Relaxed point defects in GaAs (F-43m)

Each is one defect in a periodic cell, named by the atoms that it adds and removes. Nearby atoms may have rearranged, and its site needn't be the most stable one. Unless it was free, the lattice is the bulk crystal's, which may come from another functional.

Cr in place of one Ga atom (As27CrGa26, charge +1, atomic moments summing to 2.1 μB), relaxed in HSE06:
54
Lattice="-8.4997 0 8.4997 0 8.4997 8.4997 -8.4997 8.4997 0" pbc="T T T"
Cr -8.5 8.501 0.101
Ga -2.859 0.031 2.845
Ga -5.662 2.843 2.823
Ga -0.016 2.858 2.843
Ga -8.482 5.644 2.843
Ga -2.836 5.658 2.823
Ga -5.639 8.471 2.845
As -4.249 4.251 4.245
As -7.088 7.087 4.248
As -9.91 9.915 4.248
Ga -5.669 0.039 5.662
Ga -8.477 2.825 5.665
Ga -2.828 2.837 5.651
Ga -11.328 5.671 5.672
Ga -5.67 5.665 5.651
Ga -0.022 5.677 5.666
Ga -8.499 8.5 5.67
Ga -2.829 8.463 5.662
Ga -5.67 11.33 5.672
As -7.088 4.262 7.078
As -9.913 7.085 7.081
As -4.268 7.086 7.078
As -12.73 9.916 7.078
As -7.085 9.916 7.081
As -9.91 12.739 7.079
Ga -5.639 2.859 8.449
Ga -2.859 5.643 8.449
Ga -8.501 5.674 8.5
Ga -11.323 8.499 8.5
Ga -5.676 8.502 8.501
Ga -8.497 11.328 8.501
As -9.917 4.25 9.905
As -12.741 7.078 9.905
As -7.085 7.085 9.915
As -9.913 9.916 9.915
As -4.256 9.923 9.905
As -15.536 9.952 9.933
As -12.749 12.751 9.935
As -7.08 12.751 9.906
As -9.962 15.549 9.933
Ga -5.676 5.678 11.336
Ga -8.499 8.501 11.326
Ga -11.322 11.323 11.335
As -9.916 7.079 12.734
As -7.082 9.923 12.734
As -12.738 9.921 12.767
As -9.919 12.741 12.765
As -15.578 12.761 12.766
As -12.76 15.58 12.767
As -9.88 9.87 15.605
As -12.749 12.751 15.572
As -15.618 15.633 15.605
Ga -11.331 11.331 16.991
Ga -14.167 14.171 16.991

Cr in place of one Ga atom (As27CrGa26, atomic moments summing to 2.7 μB), relaxed in HSE06:
54
Lattice="-8.4997 0 8.4997 0 8.4997 8.4997 -8.4997 8.4997 0" pbc="T T T"
Ga -2.874 2.878 0.007
Ga -5.625 5.625 0.008
Ga -5.678 2.824 2.856
As -7.085 7.084 4.234
As -9.913 9.917 4.234
As -4.249 4.251 4.254
Ga -11.33 5.672 5.658
Ga -5.672 5.673 5.658
Ga -14.171 8.482 5.69
Ga -8.499 8.501 5.655
Ga -11.326 11.329 5.658
As -7.091 4.261 7.078
As -9.914 7.087 7.077
As -4.259 7.093 7.079
As -12.739 9.91 7.079
As -7.084 9.915 7.077
As -9.907 12.741 7.079
Ga -5.664 2.837 8.467
Ga -8.502 5.675 8.504
Ga -2.835 5.665 8.468
Ga -11.326 8.497 8.505
Ga -5.672 8.505 8.505
Ga -8.496 11.327 8.505
As -9.923 4.264 9.92
As -12.734 7.074 9.922
As -7.087 7.09 9.925
As -15.585 9.915 9.894
As -9.911 9.912 9.925
As -4.263 9.928 9.921
As -7.075 12.737 9.921
As -12.749 12.75 9.912
As -9.912 15.586 9.895
Ga -8.496 2.839 11.315
Ga -5.666 5.671 11.334
Ga -14.167 8.495 11.312
Ga -2.832 8.506 11.313
Ga -11.332 11.33 11.335
Ga -8.501 14.163 11.314
Ga -11.319 5.677 11.356
Ga -8.499 8.501 11.355
As -12.751 9.91 12.746
As -15.584 12.749 12.745
As -9.914 12.753 12.744
As -12.749 15.591 12.747
As -9.907 7.09 12.784
As -7.091 9.912 12.784
Ga -11.326 8.521 14.189
Ga -14.168 11.33 14.157
Ga -8.524 11.336 14.185
Ga -16.974 14.166 14.185
As -9.966 9.977 15.64
As -12.75 12.751 15.562
As -15.531 15.524 15.64
Cr -8.499 8.5 16.943

Cr in place of one Ga atom (As27CrGa26, charge -1, atomic moments summing to 3.3 μB), relaxed in HSE06:
54
Lattice="-8.4997 0 8.4997 0 8.4997 8.4997 -8.4997 8.4997 0" pbc="T T T"
Cr -8.502 8.503 0.023
Ga -11.325 8.485 2.841
As -4.249 4.25 4.248
As -7.076 7.078 4.259
As -9.921 9.924 4.259
Ga -5.66 5.666 5.681
Ga -8.499 8.501 5.668
Ga -11.337 11.335 5.681
As -7.089 4.237 7.08
As -9.922 7.081 7.084
As -4.227 7.091 7.081
As -12.77 9.911 7.081
As -7.076 9.92 7.085
As -9.909 12.764 7.08
Ga -8.5 5.658 8.501
Ga -11.347 8.499 8.502
Ga -5.65 8.502 8.501
Ga -14.201 11.303 8.519
Ga -8.497 11.343 8.501
Ga -11.296 14.197 8.519
As -9.918 4.239 9.914
As -12.77 7.082 9.913
As -7.079 7.084 9.914
As -9.919 9.918 9.914
As -4.227 9.919 9.913
As -12.749 12.75 9.891
As -7.08 12.762 9.915
As -15.605 9.913 9.972
As -9.894 15.588 9.972
Ga -11.333 5.671 11.319
Ga -14.173 8.516 11.339
Ga -8.499 8.5 11.336
Ga -16.987 11.342 11.348
Ga -11.341 11.339 11.331
Ga -5.665 11.329 11.319
Ga -14.156 14.162 11.331
Ga -8.51 14.16 11.348
As -9.92 7.081 12.749
As -12.747 9.913 12.747
As -7.079 9.92 12.749
As -9.918 12.747 12.747
As -15.579 12.755 12.748
As -12.752 15.588 12.748
Ga -11.316 8.536 14.163
Ga -14.155 11.343 14.163
Ga -8.529 11.329 14.155
Ga -16.968 14.173 14.156
Ga -11.343 14.158 14.163
Ga -14.182 16.965 14.164
As -9.916 9.936 15.558
As -12.75 12.752 15.593
As -15.584 15.568 15.56
Ga -11.315 11.324 16.954
Ga -14.184 14.179 16.954

Cr in place of one Ga atom (As27CrGa26, charge -2, atomic moments summing to 3.8 μB), relaxed in HSE06:
54
Lattice="-8.4997 0 8.4997 0 8.4997 8.4997 -8.4997 8.4997 0" pbc="T T T"
Cr -8.502 8.503 0.065
As -4.249 4.251 4.235
As -7.084 7.086 4.221
As -9.914 9.915 4.221
Ga -8.499 8.501 5.648
Ga -5.674 5.676 5.659
Ga -11.324 11.325 5.658
As -7.077 4.235 7.075
As -9.917 7.081 7.08
As -4.234 7.08 7.076
As -12.763 9.922 7.076
As -7.081 9.92 7.08
As -9.921 12.766 7.075
Ga -8.497 5.651 8.498
Ga -11.347 8.502 8.498
Ga -5.651 8.499 8.498
Ga -14.166 11.333 8.542
Ga -8.501 11.351 8.498
Ga -11.332 14.167 8.541
As -9.913 4.227 9.912
As -12.771 7.086 9.911
As -7.082 7.082 9.92
As -15.553 9.943 9.922
As -9.916 9.92 9.92
As -4.227 9.915 9.911
As -12.749 12.751 9.926
As -7.085 12.774 9.912
As -9.944 15.557 9.922
Ga -11.323 5.675 11.311
Ga -14.176 8.554 11.318
Ga -16.944 11.32 11.316
Ga -5.674 11.326 11.311
Ga -8.553 14.181 11.316
Ga -11.322 16.947 11.318
Ga -8.499 8.501 11.352
Ga -11.334 11.338 11.356
Ga -14.163 14.163 11.356
As -9.92 7.078 12.764
As -12.742 9.906 12.76
As -7.078 9.923 12.764
As -9.902 12.745 12.76
As -15.595 12.758 12.76
As -12.756 15.595 12.762
Ga -11.31 8.548 14.186
Ga -8.547 11.31 14.189
Ga -14.151 11.351 14.162
Ga -16.95 14.191 14.19
Ga -11.347 14.15 14.163
Ga -14.189 16.954 14.187
As -9.898 9.897 15.585
As -12.75 12.751 15.606
As -15.602 15.606 15.588
Ga -11.303 11.304 16.939
Ga -14.196 14.198 16.939

Cr in place of one Ga atom (As27CrGa26, charge +3, atomic moments summing to 2.2 μB), relaxed in HSE06:
54
Lattice="-8.4997 0 8.4997 0 8.4997 8.4997 -8.4997 8.4997 0" pbc="T T T"
Cr -8.5 8.501 0.084
Ga -2.862 0.036 2.848
Ga -0.019 2.855 2.845
Ga -8.479 5.648 2.845
Ga -5.637 8.466 2.847
As -4.249 4.251 4.244
As -7.085 7.081 4.269
As -9.913 9.921 4.269
Ga -5.665 0.044 5.649
Ga -2.835 2.843 5.642
Ga -5.663 5.659 5.642
Ga -2.834 8.457 5.649
Ga -8.469 2.832 5.654
Ga -11.325 5.673 5.654
Ga -0.029 5.67 5.654
Ga -8.499 8.501 5.65
Ga -5.673 11.328 5.654
As -7.074 4.254 7.087
As -9.91 7.087 7.108
As -4.264 7.072 7.085
As -12.734 9.93 7.084
As -7.089 9.915 7.108
As -9.925 12.748 7.087
Ga -5.638 2.857 8.468
Ga -2.861 5.645 8.469
Ga -8.486 5.665 8.474
Ga -11.328 8.512 8.473
Ga -5.67 8.49 8.473
Ga -8.512 11.337 8.474
As -9.91 4.248 9.917
As -12.739 7.082 9.918
As -7.079 7.081 9.937
As -15.545 9.939 9.942
As -9.919 9.921 9.937
As -4.259 9.92 9.919
As -12.749 12.75 9.949
As -7.088 12.754 9.918
As -9.953 15.562 9.943
Ga -11.331 5.658 11.304
Ga -5.672 5.672 11.334
Ga -8.499 8.501 11.308
Ga -11.326 11.33 11.334
Ga -5.667 11.343 11.304
As -9.917 7.076 12.736
As -7.081 9.925 12.735
As -12.743 9.918 12.779
As -9.92 12.743 12.778
As -15.578 12.758 12.778
As -12.755 15.583 12.78
As -9.89 9.879 15.59
As -12.749 12.751 15.586
As -15.608 15.623 15.591
Ga -11.331 11.328 16.975
Ga -14.167 14.173 16.975

Cr in place of one Ga atom (As27CrGa26, charge -3, atomic moments summing to 3.4 μB), relaxed in HSE06:
54
Lattice="-8.4997 0 8.4997 0 8.4997 8.4997 -8.4997 8.4997 0" pbc="T T T"
Cr -8.5 8.501 0.006
As -4.249 4.251 4.248
As -7.09 7.097 4.232
As -9.908 9.904 4.231
Ga -5.675 5.683 5.662
Ga -8.499 8.501 5.692
Ga -11.323 11.318 5.662
As -7.082 4.247 7.076
As -9.92 7.079 7.085
As -4.24 7.09 7.076
As -12.758 9.911 7.075
As -7.078 9.923 7.085
As -9.915 12.755 7.077
Ga -8.503 5.655 8.514
Ga -11.347 8.495 8.514
Ga -5.65 8.507 8.514
Ga -14.166 11.332 8.532
Ga -8.495 11.347 8.514
Ga -11.331 14.169 8.532
As -9.912 4.225 9.918
As -12.772 7.084 9.918
As -7.08 7.082 9.92
As -15.561 9.933 9.907
As -9.918 9.919 9.92
As -4.226 9.918 9.918
As -12.749 12.75 9.917
As -7.086 12.776 9.918
As -9.937 15.568 9.908
Ga -11.328 5.669 11.318
Ga -14.183 8.555 11.33
Ga -16.947 11.306 11.328
Ga -5.67 11.333 11.317
Ga -8.551 14.195 11.328
Ga -11.316 16.946 11.33
Ga -8.499 8.501 11.351
Ga -11.336 11.345 11.356
Ga -14.161 14.156 11.355
As -12.75 9.923 12.743
As -15.582 12.741 12.744
As -9.916 12.761 12.745
As -12.748 15.579 12.743
As -9.92 7.078 12.76
As -7.078 9.924 12.761
Ga -11.324 8.554 14.17
Ga -14.151 11.347 14.185
Ga -8.549 11.333 14.172
Ga -16.949 14.168 14.172
Ga -11.347 14.155 14.186
Ga -14.174 16.947 14.17
As -9.917 9.924 15.563
As -12.749 12.751 15.589
As -15.581 15.577 15.563
Ga -11.316 11.318 16.952
Ga -14.183 14.184 16.953
